Relaxed structures from a DFT study of anatase TiO2 with 5 Sn for Ti in 8 formula units; one quasi-random cell, stress-free

They can include metastable forms, forms that only their symmetry keeps from distorting, and reference structures, such as a clean host or a free molecule. Many lattices were held, and may come from another functional. Learned potentials proposed many of the starting structures, and made any amorphous part.

A crystal, started in the anatase structure (Sn5Ti3O16), relaxed in PBEsol with the lattice free:
{"group": "P2", "cell": {"a": 5.513, "b": 5.516, "c": 10.181, "beta": 90.17}, "sites": [["O", "2e", 0.0072, 0.7419, 0.7014], ["O", "2e", 0.0109, 0.2583, 0.7928], ["O", "2e", 0.2501, 0.5027, 0.9434], ["O", "2e", 0.2515, 0.0043, 0.051], ["O", "2e", 0.257, 0.0136, 0.4557], ["O", "2e", 0.2598, 0.4971, 0.5485], ["O", "2e", 0.4934, 0.2584, 0.6973], ["O", "2e", 0.4944, 0.74, 0.7928], ["Sn", "1a", 0, 0.2579, 0], ["Sn", "1b", 0, 0.7534, 0.5], ["Sn", "1c", 0.5, 0.7483, 0], ["Sn", "2e", 0.2497, 0.0011, 0.2536], ["Ti", "1d", 0.5, 0.2628, 0.5], ["Ti", "2e", 0.256, 0.4953, 0.7448]]}

A crystal, started in the anatase structure (Sn5Ti3O16), relaxed in r2SCAN+rVV10 with the lattice free:
{"group": "P2", "cell": {"a": 5.506, "b": 5.51, "c": 10.099, "beta": 90.15}, "sites": [["O", "2e", 0.0064, 0.7427, 0.7028], ["O", "2e", 0.0096, 0.2578, 0.7918], ["O", "2e", 0.2503, 0.5024, 0.9455], ["O", "2e", 0.2512, 0.004, 0.0494], ["O", "2e", 0.2565, 0.0121, 0.4569], ["O", "2e", 0.2587, 0.497, 0.5471], ["O", "2e", 0.4942, 0.2585, 0.699], ["O", "2e", 0.4945, 0.7417, 0.7918], ["Sn", "1a", 0, 0.2574, 0], ["Sn", "1b", 0, 0.7528, 0.5], ["Sn", "1c", 0.5, 0.7487, 0], ["Sn", "2e", 0.2499, 0.0013, 0.2535], ["Ti", "1d", 0.5, 0.2618, 0.5], ["Ti", "2e", 0.2554, 0.496, 0.7452]]}

A crystal, started in the anatase structure (Sn5Ti3O16), relaxed in LDA with the lattice free:
{"group": "P2", "cell": {"a": 5.465, "b": 5.468, "c": 10.114, "beta": 90.22}, "sites": [["O", "2e", 0.007, 0.7418, 0.7016], ["O", "2e", 0.0108, 0.2581, 0.7927], ["O", "2e", 0.2499, 0.5031, 0.9433], ["O", "2e", 0.2517, 0.0047, 0.0508], ["O", "2e", 0.2568, 0.0136, 0.456], ["O", "2e", 0.2597, 0.4974, 0.5484], ["O", "2e", 0.4933, 0.2579, 0.6972], ["O", "2e", 0.4947, 0.7397, 0.7927], ["Sn", "1a", 0, 0.2581, 0], ["Sn", "1b", 0, 0.7533, 0.5], ["Sn", "1c", 0.5, 0.7487, 0], ["Sn", "2e", 0.2498, 0.001, 0.2537], ["Ti", "1d", 0.5, 0.2623, 0.5], ["Ti", "2e", 0.2557, 0.4955, 0.7447]]}
